Relaxed structures from a DFT study of cyclo[CCHCHCHCHCH] adsorbed on Al-terminated Al3Ti(110)

They can include metastable forms and reference structures, such as a clean host or a free molecule. Learned potentials proposed many of the starting structures, and made any amorphous part.

A slab (Al66C6H5Ti18), relaxed in rev-vdW-DF2 with the first 48 atoms held:
95
Lattice="10.842 0 0 -2.7105 12.9145 0 0 0 27.5" pbc="T T F"
Al 1.355 2.152 6
Al 4.066 2.152 6
Al 6.776 2.152 6
Al 9.487 2.152 6
Al -1.355 6.457 6
Al 1.355 6.457 6
Al 4.066 6.457 6
Al 6.776 6.457 6
Al -1.355 10.762 6
Al 1.355 10.762 6
Al 4.066 10.762 6
Al 6.776 10.762 6
Al 0 0 7.355
Ti 2.711 0 7.355
Al 5.421 0 7.355
Ti 8.132 0 7.355
Ti 0 4.305 7.355
Al 2.71 4.305 7.355
Ti 5.421 4.305 7.355
Al 8.132 4.305 7.355
Al 0 8.61 7.355
Ti 2.711 8.61 7.355
Al 5.421 8.61 7.355
Ti 8.131 8.61 7.355
Al 1.355 2.152 8.71
Al 4.066 2.152 8.71
Al 6.776 2.152 8.71
Al 9.487 2.152 8.71
Al -1.355 6.457 8.71
Al 1.355 6.457 8.71
Al 4.066 6.457 8.71
Al 6.776 6.457 8.71
Al -1.355 10.762 8.71
Al 1.355 10.762 8.71
Al 4.066 10.762 8.71
Al 6.776 10.762 8.71
Ti 0 0 10.066
Al 2.711 0 10.066
Ti 5.421 0 10.066
Al 8.132 0 10.066
Al 0 4.305 10.066
Ti 2.71 4.305 10.066
Al 5.421 4.305 10.066
Ti 8.132 4.305 10.066
Ti 0 8.61 10.066
Al 2.711 8.61 10.066
Ti 5.421 8.61 10.066
Al 8.131 8.61 10.066
Al 6.769 2.145 11.394
Al 1.356 2.15 11.407
Al 9.482 2.151 11.417
Al -1.351 6.459 11.414
Al 1.354 6.457 11.41
Al 4.066 6.458 11.401
Al 6.778 6.46 11.401
Al -1.357 10.762 11.407
Al 1.352 10.761 11.402
Al 4.065 10.762 11.402
Al 6.773 10.762 11.407
Al 4.077 2.147 11.454
Ti 5.428 4.343 12.729
Ti 0.001 4.302 12.785
Ti 2.709 8.619 12.785
Ti 8.133 8.614 12.782
Ti -0.01 12.906 12.769
Ti 5.419 12.91 12.772
Al 5.413 0.001 12.88
Al 2.729 4.285 13.003
Al 8.124 4.312 12.987
Al -0.001 8.609 12.964
Al 5.421 8.618 12.955
Al 8.127 12.909 12.955
Al 6.779 6.475 14.049
Al 1.343 2.137 14.06
Al 6.786 2.119 14.079
Al 9.485 2.142 14.071
Al -1.35 6.459 14.069
Al 1.355 6.456 14.063
Al 4.068 6.466 14.051
Al -1.355 10.767 14.059
Al 1.348 10.773 14.052
Al 4.063 10.77 14.053
Al 6.773 10.769 14.06
Al 4.043 2.1 14.187
C 5.286 2.058 15.845
H 5.55 4.211 15.987
H 2.5 12.814 16.083
C 5.523 0.845 16.541
C 5.713 3.251 16.486
C 6.342 3.23 17.731
C 6.151 0.82 17.781
H 6.662 4.166 18.194
H 3.614 12.781 18.285
C 6.569 2.014 18.377
H 7.074 1.995 19.344

A slab (Al66C6H5Ti18), relaxed in rev-vdW-DF2 with the first 48 atoms held:
95
Lattice="10.842 0 0 -2.7105 12.9145 0 0 0 27.5" pbc="T T F"
Al 1.355 2.152 6
Al 4.066 2.152 6
Al 6.776 2.152 6
Al 9.487 2.152 6
Al -1.355 6.457 6
Al 1.355 6.457 6
Al 4.066 6.457 6
Al 6.776 6.457 6
Al -1.355 10.762 6
Al 1.355 10.762 6
Al 4.066 10.762 6
Al 6.776 10.762 6
Al 0 0 7.355
Ti 2.711 0 7.355
Al 5.421 0 7.355
Ti 8.132 0 7.355
Ti 0 4.305 7.355
Al 2.71 4.305 7.355
Ti 5.421 4.305 7.355
Al 8.132 4.305 7.355
Al 0 8.61 7.355
Ti 2.711 8.61 7.355
Al 5.421 8.61 7.355
Ti 8.131 8.61 7.355
Al 1.355 2.152 8.71
Al 4.066 2.152 8.71
Al 6.776 2.152 8.71
Al 9.487 2.152 8.71
Al -1.355 6.457 8.71
Al 1.355 6.457 8.71
Al 4.066 6.457 8.71
Al 6.776 6.457 8.71
Al -1.355 10.762 8.71
Al 1.355 10.762 8.71
Al 4.066 10.762 8.71
Al 6.776 10.762 8.71
Ti 0 0 10.066
Al 2.711 0 10.066
Ti 5.421 0 10.066
Al 8.132 0 10.066
Al 0 4.305 10.066
Ti 2.71 4.305 10.066
Al 5.421 4.305 10.066
Ti 8.132 4.305 10.066
Ti 0 8.61 10.066
Al 2.711 8.61 10.066
Ti 5.421 8.61 10.066
Al 8.131 8.61 10.066
Al 1.359 2.153 11.407
Al 4.066 2.152 11.402
Al 6.779 2.154 11.402
Al 9.488 2.153 11.407
Al 1.354 6.454 11.401
Al 4.065 6.456 11.401
Al 6.777 6.457 11.41
Al 9.482 6.455 11.414
Al -1.35 10.763 11.417
Al 1.362 10.77 11.394
Al 6.775 10.764 11.407
Al 4.055 10.768 11.454
Ti 2.703 8.572 12.729
Ti 2.712 0.004 12.772
Ti 8.141 0.008 12.768
Ti -0.001 4.301 12.783
Ti 5.422 4.295 12.786
Ti 8.13 8.612 12.785
Al 5.429 -0.001 12.881
Al 0.004 0.006 12.954
Al 2.71 4.297 12.956
Al 8.132 4.306 12.964
Al 0.007 8.603 12.987
Al 5.402 8.63 13.003
Al 1.352 6.44 14.05
Al 1.359 2.146 14.06
Al 4.069 2.144 14.053
Al 6.784 2.142 14.051
Al 9.486 2.148 14.059
Al 4.063 6.45 14.052
Al 6.776 6.459 14.063
Al 9.481 6.456 14.069
Al -1.353 10.773 14.071
Al 1.345 10.797 14.079
Al 6.788 10.778 14.06
Al 4.088 10.812 14.188
C 2.851 10.87 15.848
H 2.538 8.723 15.992
H 5.686 0.111 16.086
C 2.391 9.688 16.487
C 2.637 12.089 16.541
C 1.751 9.725 17.727
C 2.001 12.129 17.777
H 1.406 8.796 18.188
H 4.557 0.172 18.279
C 1.548 10.945 18.37
H 1.036 10.979 19.334

A slab (Al66C6H5Ti18), relaxed in rev-vdW-DF2 with the first 48 atoms held:
95
Lattice="10.842 0 0 -2.7105 12.9145 0 0 0 27.5" pbc="T T F"
Al 1.355 2.152 6
Al 4.066 2.152 6
Al 6.776 2.152 6
Al 9.487 2.152 6
Al -1.355 6.457 6
Al 1.355 6.457 6
Al 4.066 6.457 6
Al 6.776 6.457 6
Al -1.355 10.762 6
Al 1.355 10.762 6
Al 4.066 10.762 6
Al 6.776 10.762 6
Al 0 0 7.355
Ti 2.711 0 7.355
Al 5.421 0 7.355
Ti 8.132 0 7.355
Ti 0 4.305 7.355
Al 2.71 4.305 7.355
Ti 5.421 4.305 7.355
Al 8.132 4.305 7.355
Al 0 8.61 7.355
Ti 2.711 8.61 7.355
Al 5.421 8.61 7.355
Ti 8.131 8.61 7.355
Al 1.355 2.152 8.71
Al 4.066 2.152 8.71
Al 6.776 2.152 8.71
Al 9.487 2.152 8.71
Al -1.355 6.457 8.71
Al 1.355 6.457 8.71
Al 4.066 6.457 8.71
Al 6.776 6.457 8.71
Al -1.355 10.762 8.71
Al 1.355 10.762 8.71
Al 4.066 10.762 8.71
Al 6.776 10.762 8.71
Ti 0 0 10.066
Al 2.711 0 10.066
Ti 5.421 0 10.066
Al 8.132 0 10.066
Al 0 4.305 10.066
Ti 2.71 4.305 10.066
Al 5.421 4.305 10.066
Ti 8.132 4.305 10.066
Ti 0 8.61 10.066
Al 2.711 8.61 10.066
Ti 5.421 8.61 10.066
Al 8.131 8.61 10.066
Al 1.352 2.151 11.403
Al 4.065 2.153 11.402
Al 6.773 2.153 11.407
Al 9.485 2.152 11.407
Al -1.354 6.455 11.407
Al 4.058 6.45 11.395
Al 6.771 6.456 11.417
Al -1.356 10.762 11.41
Al 1.356 10.764 11.4
Al 4.067 10.766 11.401
Al 6.781 10.764 11.414
Al 1.366 6.453 11.453
Ti 2.717 8.649 12.728
Ti 2.709 0.01 12.785
Ti 8.133 0.005 12.782
Ti -0.01 4.296 12.769
Ti 5.419 4.301 12.772
Ti 8.133 8.607 12.785
Al 2.703 4.306 12.881
Al -0.001 -0.001 12.964
Al 5.421 0.009 12.955
Al 8.127 4.299 12.955
Al 0.019 8.589 13.003
Al 5.413 8.617 12.987
Al 1.357 10.772 14.05
Al 4.069 10.781 14.049
Al 1.348 2.164 14.053
Al 4.063 2.16 14.053
Al 6.773 2.16 14.06
Al 9.487 2.157 14.059
Al 4.075 6.425 14.079
Al 6.774 6.448 14.071
Al 9.474 6.442 14.06
Al -1.356 10.761 14.063
Al 6.782 10.764 14.069
Al 1.33 6.4 14.184
C 2.575 6.384 15.843
H 2.788 8.544 15.965
H 2.547 4.226 16.102
C 2.968 7.592 16.475
C 2.834 5.183 16.552
C 3.587 7.6 17.726
C 3.451 5.186 17.799
H 3.882 8.548 18.18
H 3.643 4.243 18.314
C 3.836 6.396 18.386
H 4.335 6.398 19.356

A slab (Al66C6H5Ti18), relaxed in rev-vdW-DF2 with the first 48 atoms held:
95
Lattice="10.842 0 0 -2.7105 12.9145 0 0 0 27.5" pbc="T T F"
Al 1.355 2.152 6
Al 4.066 2.152 6
Al 6.776 2.152 6
Al 9.487 2.152 6
Al -1.355 6.457 6
Al 1.355 6.457 6
Al 4.066 6.457 6
Al 6.776 6.457 6
Al -1.355 10.762 6
Al 1.355 10.762 6
Al 4.066 10.762 6
Al 6.776 10.762 6
Al 0 0 7.355
Ti 2.711 0 7.355
Al 5.421 0 7.355
Ti 8.132 0 7.355
Ti 0 4.305 7.355
Al 2.71 4.305 7.355
Ti 5.421 4.305 7.355
Al 8.132 4.305 7.355
Al 0 8.61 7.355
Ti 2.711 8.61 7.355
Al 5.421 8.61 7.355
Ti 8.131 8.61 7.355
Al 1.355 2.152 8.71
Al 4.066 2.152 8.71
Al 6.776 2.152 8.71
Al 9.487 2.152 8.71
Al -1.355 6.457 8.71
Al 1.355 6.457 8.71
Al 4.066 6.457 8.71
Al 6.776 6.457 8.71
Al -1.355 10.762 8.71
Al 1.355 10.762 8.71
Al 4.066 10.762 8.71
Al 6.776 10.762 8.71
Ti 0 0 10.066
Al 2.711 0 10.066
Ti 5.421 0 10.066
Al 8.132 0 10.066
Al 0 4.305 10.066
Ti 2.71 4.305 10.066
Al 5.421 4.305 10.066
Ti 8.132 4.305 10.066
Ti 0 8.61 10.066
Al 2.711 8.61 10.066
Ti 5.421 8.61 10.066
Al 8.131 8.61 10.066
Al 1.352 2.153 11.407
Al 4.064 2.152 11.407
Al 6.773 2.151 11.403
Al 9.486 2.153 11.402
Al 1.35 6.456 11.417
Al 4.067 6.455 11.407
Al 9.479 6.45 11.394
Al -1.354 10.766 11.401
Al 1.36 10.764 11.414
Al 4.065 10.762 11.41
Al 6.777 10.764 11.4
Al 6.787 6.453 11.454
Ti 8.138 8.649 12.728
Ti 2.712 0.005 12.782
Ti 8.13 0.01 12.785
Ti -0.002 4.301 12.772
Ti 5.411 4.297 12.769
Ti 2.712 8.608 12.785
Al 8.124 4.306 12.882
Al 0 0.009 12.955
Al 5.42 0 12.964
Al 2.706 4.299 12.955
Al -0.008 8.617 12.987
Al 5.44 8.589 13.003
Al -1.352 10.781 14.048
Al 6.778 10.772 14.05
Al 1.351 2.16 14.06
Al 4.066 2.157 14.059
Al 6.769 2.164 14.053
Al 9.483 2.16 14.053
Al -1.345 6.426 14.078
Al 1.353 6.448 14.071
Al 4.053 6.442 14.06
Al 1.361 10.764 14.069
Al 4.065 10.761 14.063
Al 6.751 6.4 14.187
C 7.997 6.384 15.843
H 8.218 8.543 15.962
H 7.964 4.227 16.105
C 8.402 7.591 16.471
C 8.259 5.183 16.55
C 9.035 7.597 17.715
C 8.891 5.185 17.79
H -1.506 8.545 18.165
H 9.086 4.241 18.303
C 9.288 6.393 18.372
H -1.046 6.394 19.338

A slab (Al66C6H5Ti18), relaxed in rev-vdW-DF2 with the first 48 atoms held:
95
Lattice="10.842 0 0 -2.7105 12.9145 0 0 0 27.5" pbc="T T F"
Al 1.355 2.152 6
Al 4.066 2.152 6
Al 6.776 2.152 6
Al 9.487 2.152 6
Al -1.355 6.457 6
Al 1.355 6.457 6
Al 4.066 6.457 6
Al 6.776 6.457 6
Al -1.355 10.762 6
Al 1.355 10.762 6
Al 4.066 10.762 6
Al 6.776 10.762 6
Al 0 0 7.355
Ti 2.711 0 7.355
Al 5.421 0 7.355
Ti 8.132 0 7.355
Ti 0 4.305 7.355
Al 2.71 4.305 7.355
Ti 5.421 4.305 7.355
Al 8.132 4.305 7.355
Al 0 8.61 7.355
Ti 2.711 8.61 7.355
Al 5.421 8.61 7.355
Ti 8.131 8.61 7.355
Al 1.355 2.152 8.71
Al 4.066 2.152 8.71
Al 6.776 2.152 8.71
Al 9.487 2.152 8.71
Al -1.355 6.457 8.71
Al 1.355 6.457 8.71
Al 4.066 6.457 8.71
Al 6.776 6.457 8.71
Al -1.355 10.762 8.71
Al 1.355 10.762 8.71
Al 4.066 10.762 8.71
Al 6.776 10.762 8.71
Ti 0 0 10.066
Al 2.711 0 10.066
Ti 5.421 0 10.066
Al 8.132 0 10.066
Al 0 4.305 10.066
Ti 2.71 4.305 10.066
Al 5.421 4.305 10.066
Ti 8.132 4.305 10.066
Ti 0 8.61 10.066
Al 2.711 8.61 10.066
Ti 5.421 8.61 10.066
Al 8.131 8.61 10.066
Al 1.351 2.154 11.416
Al 4.067 2.155 11.408
Al 9.48 2.16 11.394
Al -1.355 6.458 11.401
Al 1.353 6.458 11.408
Al 4.064 6.457 11.405
Al 6.773 6.458 11.402
Al -1.351 10.76 11.413
Al 1.354 10.762 11.411
Al 4.066 10.761 11.403
Al 6.778 10.759 11.4
Al 6.788 2.158 11.454
Ti 5.429 12.877 12.728
Ti 2.713 0.003 12.786
Ti 0 4.309 12.772
Ti 5.412 4.313 12.768
Ti 2.709 8.608 12.783
Ti 8.133 8.598 12.785
Al 8.126 4.303 12.88
Al 5.441 0.019 13.003
Al 2.707 4.311 12.954
Al 0.001 8.612 12.963
Al 5.42 8.602 12.956
Al 8.125 12.909 12.989
Al 6.78 10.745 14.049
Al 1.356 2.163 14.071
Al 4.057 2.168 14.06
Al 9.498 2.186 14.079
Al -1.355 6.45 14.05
Al 6.772 6.444 14.052
Al 1.35 6.453 14.061
Al 4.064 6.452 14.058
Al -1.349 10.76 14.069
Al 1.355 10.765 14.062
Al 4.069 10.755 14.053
Al 6.755 2.202 14.187
C 7.997 2.259 15.846
H 8.296 0.11 16
H 7.889 4.417 16.072
C 8.451 1.077 16.489
C 8.224 3.48 16.531
C 9.097 1.117 17.727
C 8.868 3.523 17.763
H 9.436 0.188 18.191
H 9.033 4.483 18.257
C 9.314 2.34 18.36
H 9.832 2.374 19.32
